Relaxed structures from a DFT study of O on N's site at the threading mixed (a+c) dislocation in AlN (P63mc)

They can include metastable forms and reference structures, such as a clean host or a free molecule. Learned potentials proposed many of the starting structures, and made any amorphous part.

The defect in the perfect supercell (Al336N335O, charge -1), relaxed in r2SCAN:
672
Lattice="17.088 -18.8346 0 20.1949 18.8346 0 0 0 9.9566" pbc="T T T"
N 17.088 -17.041 1.881
N 15.533 -14.347 1.88
N 18.641 -14.347 1.884
N 21.75 -14.347 1.88
N 10.872 -11.659 1.883
N 13.979 -11.657 1.883
N 17.087 -11.656 1.883
N 20.196 -11.656 1.883
N 23.305 -11.656 1.884
N 9.32 -8.97 1.884
N 12.427 -8.967 1.884
N 15.534 -8.966 1.883
N 18.642 -8.966 1.884
N 21.749 -8.966 1.884
N 24.857 -8.967 1.884
N 7.768 -6.28 1.883
N 10.875 -6.278 1.884
N 13.981 -6.277 1.884
N 17.088 -6.276 1.884
N 20.195 -6.276 1.884
N 23.302 -6.277 1.884
N 26.409 -6.277 1.884
N 29.515 -6.279 1.884
N 6.216 -3.59 1.883
N 9.323 -3.588 1.883
N 12.429 -3.587 1.884
N 15.535 -3.586 1.884
N 18.642 -3.586 1.884
N 21.748 -3.586 1.884
N 24.854 -3.587 1.884
N 27.961 -3.588 1.884
N 31.066 -3.589 1.884
N 1.553 -0.897 1.882
N 4.663 -0.899 1.884
N 7.771 -0.898 1.883
N 10.877 -0.897 1.884
N 13.983 -0.897 1.884
N 17.089 -0.896 1.885
N 20.195 -0.896 1.885
N 23.301 -0.896 1.885
N 26.407 -0.897 1.884
N 29.513 -0.897 1.884
N 32.619 -0.898 1.883
N 35.726 -0.899 1.884
N 3.107 1.794 1.881
N 6.218 1.794 1.88
N 9.325 1.794 1.884
N 12.43 1.794 1.884
N 15.536 1.794 1.884
N 18.642 1.794 1.885
N 21.748 1.793 1.885
N 24.854 1.794 1.884
N 27.959 1.794 1.884
N 31.065 1.794 1.884
N 34.172 1.793 1.88
N 7.769 4.485 1.883
N 10.876 4.485 1.884
N 13.982 4.484 1.884
N 17.089 4.484 1.884
N 20.195 4.483 1.885
N 23.301 4.483 1.884
N 26.407 4.484 1.884
N 29.513 4.485 1.884
N 32.621 4.485 1.883
N 9.323 7.176 1.884
N 12.429 7.175 1.884
N 15.535 7.174 1.884
N 18.641 7.173 1.884
N 21.748 7.173 1.884
N 24.854 7.173 1.884
N 27.961 7.174 1.884
N 10.875 9.866 1.884
N 13.981 9.865 1.884
N 17.087 9.863 1.884
N 20.195 9.863 1.884
N 23.301 9.863 1.884
N 26.409 9.864 1.884
N 15.533 12.554 1.884
N 18.64 12.552 1.884
N 21.748 12.554 1.883
N 24.856 12.553 1.884
N 17.085 15.244 1.883
N 20.193 15.244 1.88
N 23.304 15.244 1.88
Al 13.98 -15.247 2.473
Al 17.085 -15.238 2.476
Al 20.197 -15.238 2.476
Al 12.426 -12.556 2.473
Al 15.533 -12.552 2.472
Al 18.641 -12.55 2.473
Al 21.75 -12.552 2.472
Al 10.874 -9.866 2.473
Al 13.98 -9.864 2.473
Al 17.088 -9.863 2.473
Al 20.195 -9.862 2.473
Al 23.303 -9.863 2.473
Al 26.409 -9.865 2.473
Al 9.321 -7.176 2.473
Al 12.428 -7.174 2.473
Al 15.534 -7.173 2.473
Al 18.642 -7.173 2.473
Al 21.749 -7.173 2.473
Al 24.855 -7.174 2.473
Al 27.962 -7.175 2.474
Al 4.663 -4.488 2.472
Al 7.77 -4.486 2.473
Al 10.875 -4.485 2.473
Al 13.982 -4.484 2.474
Al 17.088 -4.483 2.474
Al 20.195 -4.483 2.474
Al 23.301 -4.484 2.474
Al 26.408 -4.484 2.474
Al 29.514 -4.485 2.473
Al 3.113 -1.801 2.476
Al 6.219 -1.797 2.473
Al 9.324 -1.795 2.473
Al 12.429 -1.794 2.473
Al 15.535 -1.793 2.474
Al 18.642 -1.793 2.474
Al 21.748 -1.793 2.474
Al 24.854 -1.794 2.474
Al 27.96 -1.794 2.473
Al 31.066 -1.795 2.473
Al 34.171 -1.797 2.473
Al 1.554 0.897 2.474
Al 4.67 0.894 2.476
Al 7.772 0.896 2.472
Al 10.877 0.897 2.473
Al 13.982 0.897 2.474
Al 17.088 0.897 2.474
Al 20.195 0.897 2.474
Al 23.301 0.897 2.474
Al 26.407 0.897 2.474
Al 29.513 0.896 2.473
Al 32.618 0.896 2.472
Al 35.72 0.895 2.476
Al 6.215 3.588 2.472
Al 9.322 3.588 2.473
Al 12.429 3.588 2.473
Al 15.535 3.587 2.474
Al 18.642 3.587 2.474
Al 21.748 3.587 2.474
Al 24.855 3.587 2.474
Al 27.961 3.587 2.473
Al 31.067 3.588 2.473
Al 7.769 6.279 2.473
Al 10.875 6.278 2.473
Al 13.981 6.278 2.474
Al 17.088 6.277 2.474
Al 20.195 6.277 2.474
Al 23.301 6.277 2.474
Al 26.408 6.278 2.473
Al 29.515 6.278 2.473
Al 12.428 8.969 2.474
Al 15.534 8.968 2.473
Al 18.641 8.968 2.473
Al 21.748 8.967 2.473
Al 24.855 8.968 2.473
Al 27.962 8.968 2.473
Al 13.98 11.658 2.473
Al 17.086 11.657 2.473
Al 20.194 11.657 2.473
Al 23.302 11.657 2.473
Al 26.41 11.657 2.473
Al 15.532 14.348 2.473
Al 18.638 14.346 2.472
Al 21.748 14.349 2.472
Al 20.188 17.034 2.476
N 13.978 -15.245 4.372
N 17.088 -15.241 4.372
N 20.195 -15.241 4.372
N 12.426 -12.555 4.372
N 15.533 -12.554 4.372
N 18.642 -12.551 4.372
N 21.75 -12.554 4.372
N 10.874 -9.865 4.373
N 13.981 -9.863 4.373
N 17.087 -9.862 4.372
N 20.196 -9.862 4.373
N 23.303 -9.863 4.373
N 26.41 -9.865 4.373
N 9.322 -7.176 4.373
N 12.428 -7.174 4.373
N 15.535 -7.173 4.373
N 18.642 -7.173 4.373
N 21.749 -7.173 4.373
N 24.855 -7.174 4.373
N 27.961 -7.175 4.373
N 4.662 -4.487 4.372
N 7.77 -4.487 4.372
N 10.876 -4.485 4.373
N 13.982 -4.483 4.373
N 17.089 -4.483 4.373
N 20.195 -4.483 4.373
N 23.301 -4.483 4.373
N 26.407 -4.484 4.373
N 29.514 -4.485 4.373
N 3.112 -1.797 4.373
N 6.218 -1.796 4.372
N 9.324 -1.794 4.373
N 12.43 -1.794 4.373
N 15.536 -1.793 4.373
N 18.642 -1.793 4.374
N 21.748 -1.793 4.374
N 24.854 -1.793 4.373
N 27.96 -1.794 4.373
N 31.065 -1.795 4.373
N 34.171 -1.796 4.372
N 1.553 0.897 4.375
N 4.665 0.894 4.373
N 7.77 0.897 4.372
N 10.877 0.897 4.373
N 13.983 0.897 4.373
N 17.089 0.897 4.374
N 20.195 0.897 4.374
N 23.301 0.897 4.374
N 26.407 0.897 4.373
N 29.512 0.896 4.373
N 32.619 0.897 4.372
N 35.724 0.894 4.372
N 6.217 3.59 4.372
N 9.323 3.589 4.373
N 12.43 3.588 4.373
N 15.535 3.587 4.373
N 18.642 3.587 4.374
N 21.748 3.587 4.374
N 24.854 3.587 4.373
N 27.96 3.587 4.373
N 31.066 3.588 4.373
N 7.77 6.28 4.373
N 10.876 6.279 4.373
N 13.982 6.278 4.373
N 17.088 6.277 4.373
N 20.194 6.277 4.373
N 23.301 6.277 4.373
N 26.408 6.277 4.373
N 29.514 6.278 4.373
N 12.428 8.969 4.373
N 15.534 8.967 4.373
N 18.641 8.967 4.373
N 21.748 8.966 4.373
N 24.855 8.967 4.373
N 27.962 8.968 4.373
N 13.979 11.658 4.373
N 17.086 11.657 4.373
N 20.194 11.656 4.373
N 23.302 11.656 4.372
N 26.41 11.657 4.373
N 15.532 14.348 4.373
N 18.64 14.347 4.372
N 21.748 14.346 4.372
N 20.19 17.038 4.372
Al 17.079 -17.036 4.949
Al 1.553 -0.908 4.949
Al 3.116 1.799 4.949
Al 15.531 -14.348 4.961
Al 18.642 -14.343 4.962
Al 21.752 -14.348 4.961
Al 10.873 -11.659 4.962
Al 13.979 -11.658 4.961
Al 17.087 -11.656 4.961
Al 20.196 -11.656 4.961
Al 23.304 -11.657 4.961
Al 9.32 -8.969 4.962
Al 12.427 -8.968 4.962
Al 15.534 -8.967 4.962
Al 18.641 -8.967 4.962
Al 21.749 -8.967 4.962
Al 24.856 -8.968 4.962
Al 7.768 -6.28 4.962
Al 10.874 -6.278 4.962
Al 13.981 -6.277 4.962
Al 17.088 -6.277 4.963
Al 20.195 -6.277 4.963
Al 23.302 -6.277 4.963
Al 26.409 -6.278 4.963
Al 29.515 -6.279 4.963
Al 6.216 -3.59 4.961
Al 9.322 -3.588 4.962
Al 12.428 -3.587 4.963
Al 15.535 -3.587 4.963
Al 18.642 -3.587 4.963
Al 21.748 -3.587 4.963
Al 24.855 -3.587 4.963
Al 27.961 -3.588 4.963
Al 31.067 -3.588 4.962
Al 4.666 -0.9 4.962
Al 7.771 -0.898 4.961
Al 10.876 -0.897 4.962
Al 13.982 -0.897 4.963
Al 17.088 -0.897 4.963
Al 20.195 -0.897 4.963
Al 23.301 -0.897 4.963
Al 26.407 -0.897 4.963
Al 29.513 -0.897 4.962
Al 32.619 -0.898 4.961
Al 35.723 -0.901 4.962
Al 6.218 1.796 4.962
Al 9.324 1.794 4.961
Al 12.429 1.794 4.963
Al 15.535 1.794 4.963
Al 18.642 1.794 4.963
Al 21.748 1.794 4.963
Al 24.854 1.794 4.963
Al 27.96 1.794 4.963
Al 31.066 1.794 4.961
Al 34.172 1.796 4.961
Al 7.77 4.486 4.962
Al 10.876 4.485 4.962
Al 13.982 4.484 4.963
Al 17.088 4.484 4.963
Al 20.195 4.484 4.963
Al 23.301 4.484 4.963
Al 26.408 4.484 4.963
Al 29.514 4.485 4.962
Al 32.619 4.486 4.962
Al 9.322 7.176 4.962
Al 12.428 7.175 4.963
Al 15.535 7.174 4.963
Al 18.641 7.174 4.963
Al 21.748 7.174 4.963
Al 24.855 7.174 4.963
Al 27.961 7.175 4.962
Al 10.875 9.866 4.963
Al 13.981 9.865 4.963
Al 17.088 9.864 4.962
Al 20.194 9.864 4.962
Al 23.302 9.864 4.962
Al 26.409 9.864 4.962
Al 15.533 12.554 4.962
Al 18.64 12.553 4.961
Al 21.748 12.553 4.962
Al 24.856 12.553 4.961
Al 17.085 15.244 4.961
Al 20.194 15.242 4.962
Al 23.302 15.242 4.961
N 17.085 -17.039 6.858
N 15.532 -14.348 6.862
N 18.642 -14.346 6.862
N 21.751 -14.348 6.862
N 10.872 -11.659 6.862
N 13.979 -11.657 6.86
N 17.087 -11.656 6.861
N 20.196 -11.656 6.861
N 23.304 -11.657 6.861
N 9.32 -8.969 6.862
N 12.427 -8.968 6.862
N 15.534 -8.966 6.862
N 18.642 -8.966 6.862
N 21.749 -8.966 6.862
N 24.856 -8.967 6.862
N 7.768 -6.28 6.862
N 10.875 -6.278 6.862
N 13.981 -6.277 6.862
N 17.088 -6.276 6.862
N 20.195 -6.276 6.862
N 23.302 -6.277 6.862
N 26.409 -6.277 6.862
N 29.515 -6.279 6.862
N 6.216 -3.59 6.861
N 9.323 -3.588 6.862
N 12.429 -3.587 6.862
N 15.535 -3.587 6.863
N 18.642 -3.586 6.863
N 21.748 -3.586 6.863
N 24.855 -3.587 6.863
N 27.961 -3.588 6.862
N 31.067 -3.589 6.862
N 1.553 -0.9 6.859
N 4.664 -0.899 6.862
N 7.771 -0.898 6.861
N 10.877 -0.897 6.862
N 13.983 -0.897 6.863
N 17.089 -0.896 6.863
N 20.195 -0.896 6.863
N 23.301 -0.897 6.863
N 26.407 -0.897 6.863
N 29.513 -0.897 6.862
N 32.619 -0.898 6.861
N 35.726 -0.899 6.862
N 3.11 1.795 6.859
N 6.217 1.795 6.862
N 9.324 1.794 6.861
N 12.43 1.794 6.862
N 15.536 1.794 6.863
N 18.642 1.794 6.863
N 21.748 1.793 6.863
N 24.854 1.793 6.863
N 27.96 1.794 6.862
N 31.065 1.794 6.861
N 34.173 1.794 6.862
N 7.77 4.486 6.862
N 10.877 4.485 6.862
N 13.983 4.484 6.863
N 17.089 4.484 6.863
N 20.195 4.483 6.863
N 23.301 4.483 6.863
N 26.407 4.484 6.862
N 29.513 4.484 6.862
N 32.62 4.486 6.862
N 9.323 7.176 6.862
N 12.429 7.175 6.862
N 15.535 7.174 6.862
N 18.641 7.173 6.863
N 21.748 7.173 6.862
N 24.855 7.173 6.862
N 27.961 7.174 6.862
N 10.875 9.866 6.862
N 13.981 9.865 6.862
N 17.087 9.863 6.862
N 20.194 9.863 6.862
N 23.302 9.863 6.862
N 26.409 9.864 6.862
N 15.533 12.554 6.862
N 18.64 12.553 6.861
N 21.748 12.553 6.862
N 24.856 12.553 6.861
N 17.085 15.244 6.861
N 20.194 15.244 6.862
N 23.302 15.244 6.862
Al 13.978 -15.246 7.45
Al 17.088 -15.241 7.445
Al 20.195 -15.241 7.445
Al 15.533 -12.552 7.45
Al 21.75 -12.552 7.45
Al 4.663 -4.488 7.45
Al 3.112 -1.798 7.445
Al 1.553 0.897 7.368
Al 4.666 0.894 7.445
Al 7.772 0.896 7.45
Al 32.618 0.896 7.45
Al 35.723 0.894 7.445
Al 6.217 3.589 7.45
Al 18.638 14.347 7.45
Al 21.748 14.347 7.45
Al 20.189 17.037 7.446
Al 12.426 -12.555 7.451
Al 18.641 -12.551 7.451
Al 10.874 -9.865 7.451
Al 13.98 -9.864 7.451
Al 17.088 -9.863 7.451
Al 20.195 -9.863 7.451
Al 23.303 -9.864 7.451
Al 26.409 -9.865 7.452
Al 9.321 -7.176 7.451
Al 12.428 -7.175 7.451
Al 15.535 -7.173 7.452
Al 18.641 -7.173 7.452
Al 21.749 -7.173 7.452
Al 24.855 -7.174 7.452
Al 27.962 -7.175 7.452
Al 7.769 -4.486 7.451
Al 10.875 -4.485 7.451
Al 13.982 -4.484 7.452
Al 17.088 -4.484 7.452
Al 20.195 -4.483 7.452
Al 23.302 -4.484 7.452
Al 26.408 -4.484 7.452
Al 29.514 -4.485 7.452
Al 6.218 -1.797 7.451
Al 9.323 -1.795 7.451
Al 12.429 -1.794 7.452
Al 15.535 -1.794 7.452
Al 18.642 -1.793 7.452
Al 21.748 -1.793 7.452
Al 24.854 -1.794 7.452
Al 27.96 -1.794 7.452
Al 31.066 -1.795 7.451
Al 34.171 -1.797 7.451
Al 10.876 0.897 7.451
Al 13.982 0.897 7.452
Al 17.088 0.897 7.452
Al 20.195 0.897 7.452
Al 23.301 0.897 7.452
Al 26.407 0.897 7.452
Al 29.513 0.897 7.451
Al 9.323 3.588 7.451
Al 12.429 3.587 7.452
Al 15.535 3.587 7.452
Al 18.642 3.587 7.452
Al 21.748 3.587 7.452
Al 24.854 3.587 7.452
Al 27.961 3.587 7.452
Al 31.067 3.588 7.451
Al 7.769 6.28 7.451
Al 10.875 6.279 7.452
Al 13.981 6.278 7.452
Al 17.088 6.277 7.452
Al 20.195 6.277 7.452
Al 23.301 6.277 7.452
Al 26.408 6.278 7.452
Al 29.515 6.278 7.451
Al 12.428 8.969 7.452
Al 15.534 8.968 7.452
Al 18.641 8.967 7.452
Al 21.748 8.967 7.452
Al 24.855 8.968 7.451
Al 27.962 8.968 7.451
Al 13.98 11.658 7.452
Al 17.087 11.657 7.451
Al 20.194 11.657 7.451
Al 23.302 11.657 7.451
Al 26.41 11.658 7.451
Al 15.532 14.348 7.451
N 17.088 -15.248 9.348
N 20.195 -15.248 9.348
N 15.532 -12.55 9.349
N 21.751 -12.55 9.349
N 4.665 -4.49 9.349
N 3.105 -1.794 9.348
O 1.553 0.897 9.312
N 4.66 0.898 9.348
N 7.774 0.896 9.349
N 32.616 0.895 9.349
N 35.73 0.898 9.348
N 18.637 14.345 9.349
N 20.196 17.041 9.348
N 13.979 -15.246 9.35
N 12.426 -12.555 9.351
N 18.642 -12.556 9.351
N 10.874 -9.865 9.351
N 13.98 -9.863 9.351
N 17.089 -9.863 9.351
N 20.195 -9.863 9.351
N 23.303 -9.862 9.351
N 26.409 -9.865 9.351
N 9.322 -7.176 9.351
N 12.428 -7.174 9.351
N 15.535 -7.173 9.351
N 18.642 -7.172 9.351
N 21.748 -7.173 9.351
N 24.855 -7.173 9.351
N 27.961 -7.175 9.351
N 7.77 -4.485 9.351
N 10.876 -4.485 9.351
N 13.982 -4.483 9.351
N 17.089 -4.483 9.352
N 20.195 -4.483 9.352
N 23.301 -4.483 9.352
N 26.408 -4.484 9.352
N 29.513 -4.485 9.351
N 6.214 -1.794 9.351
N 9.323 -1.795 9.351
N 12.43 -1.794 9.351
N 15.536 -1.793 9.352
N 18.642 -1.793 9.352
N 21.748 -1.793 9.352
N 24.854 -1.794 9.352
N 27.96 -1.794 9.351
N 31.066 -1.795 9.351
N 34.176 -1.794 9.351
N 10.878 0.897 9.351
N 13.983 0.897 9.352
N 17.089 0.897 9.352
N 20.195 0.897 9.352
N 23.301 0.897 9.352
N 26.406 0.897 9.351
N 29.511 0.897 9.351
N 6.216 3.589 9.35
N 9.324 3.588 9.351
N 12.429 3.588 9.351
N 15.535 3.587 9.352
N 18.642 3.587 9.352
N 21.748 3.587 9.352
N 24.854 3.587 9.352
N 27.96 3.587 9.351
N 31.066 3.588 9.351
N 7.769 6.28 9.351
N 10.876 6.279 9.351
N 13.982 6.278 9.352
N 17.088 6.277 9.352
N 20.195 6.277 9.352
N 23.301 6.277 9.352
N 26.408 6.277 9.351
N 29.514 6.278 9.351
N 12.428 8.969 9.351
N 15.534 8.967 9.351
N 18.641 8.967 9.351
N 21.748 8.966 9.351
N 24.855 8.967 9.351
N 27.962 8.967 9.351
N 13.98 11.659 9.351
N 17.086 11.656 9.351
N 20.194 11.656 9.351
N 23.302 11.656 9.351
N 26.41 11.656 9.351
N 15.532 14.349 9.351
N 21.748 14.348 9.35
Al 15.527 -14.34 9.938
Al 18.641 -14.348 9.944
Al 21.755 -14.34 9.938
Al 10.872 -11.659 9.94
Al 13.978 -11.656 9.94
Al 17.087 -11.657 9.94
Al 20.196 -11.657 9.94
Al 23.305 -11.655 9.94
Al 9.32 -8.969 9.94
Al 12.427 -8.967 9.94
Al 15.534 -8.968 9.94
Al 18.641 -8.966 9.94
Al 21.749 -8.967 9.94
Al 24.856 -8.967 9.941
Al 7.768 -6.279 9.94
Al 10.874 -6.278 9.941
Al 13.981 -6.277 9.941
Al 17.088 -6.277 9.941
Al 20.195 -6.277 9.941
Al 23.302 -6.277 9.941
Al 26.409 -6.278 9.941
Al 29.515 -6.279 9.941
Al 6.215 -3.59 9.94
Al 9.323 -3.588 9.94
Al 12.429 -3.587 9.941
Al 15.535 -3.587 9.941
Al 18.642 -3.587 9.941
Al 21.748 -3.587 9.941
Al 24.855 -3.587 9.941
Al 27.961 -3.588 9.941
Al 31.067 -3.589 9.94
Al 4.662 -0.898 9.944
Al 7.77 -0.897 9.94
Al 10.876 -0.897 9.94
Al 13.982 -0.897 9.941
Al 17.088 -0.897 9.941
Al 20.195 -0.897 9.941
Al 23.301 -0.897 9.941
Al 26.408 -0.897 9.941
Al 29.514 -0.897 9.94
Al 32.62 -0.898 9.94
Al 35.728 -0.898 9.944
Al 6.226 1.795 9.938
Al 9.326 1.794 9.94
Al 12.43 1.794 9.941
Al 15.536 1.794 9.941
Al 18.642 1.794 9.941
Al 21.748 1.794 9.941
Al 24.854 1.794 9.941
Al 27.96 1.794 9.941
Al 31.064 1.794 9.94
Al 34.163 1.794 9.938
Al 7.77 4.486 9.94
Al 10.876 4.485 9.941
Al 13.982 4.484 9.941
Al 17.088 4.484 9.941
Al 20.195 4.484 9.941
Al 23.301 4.484 9.941
Al 26.408 4.484 9.941
Al 29.514 4.485 9.94
Al 32.619 4.486 9.94
Al 9.322 7.176 9.94
Al 12.428 7.175 9.941
Al 15.535 7.174 9.941
Al 18.641 7.174 9.941
Al 21.748 7.174 9.941
Al 24.855 7.174 9.941
Al 27.961 7.175 9.941
Al 10.874 9.866 9.941
Al 13.981 9.865 9.941
Al 17.087 9.863 9.941
Al 20.195 9.863 9.94
Al 23.301 9.863 9.94
Al 26.409 9.864 9.94
Al 15.534 12.555 9.94
Al 18.639 12.552 9.94
Al 21.748 12.552 9.94
Al 24.857 12.552 9.94
Al 17.086 15.245 9.94
Al 20.189 15.236 9.938
Al 23.307 15.236 9.938
Al 17.049 -17.019 9.955
Al 1.553 -0.942 9.955
Al 3.146 1.816 9.955
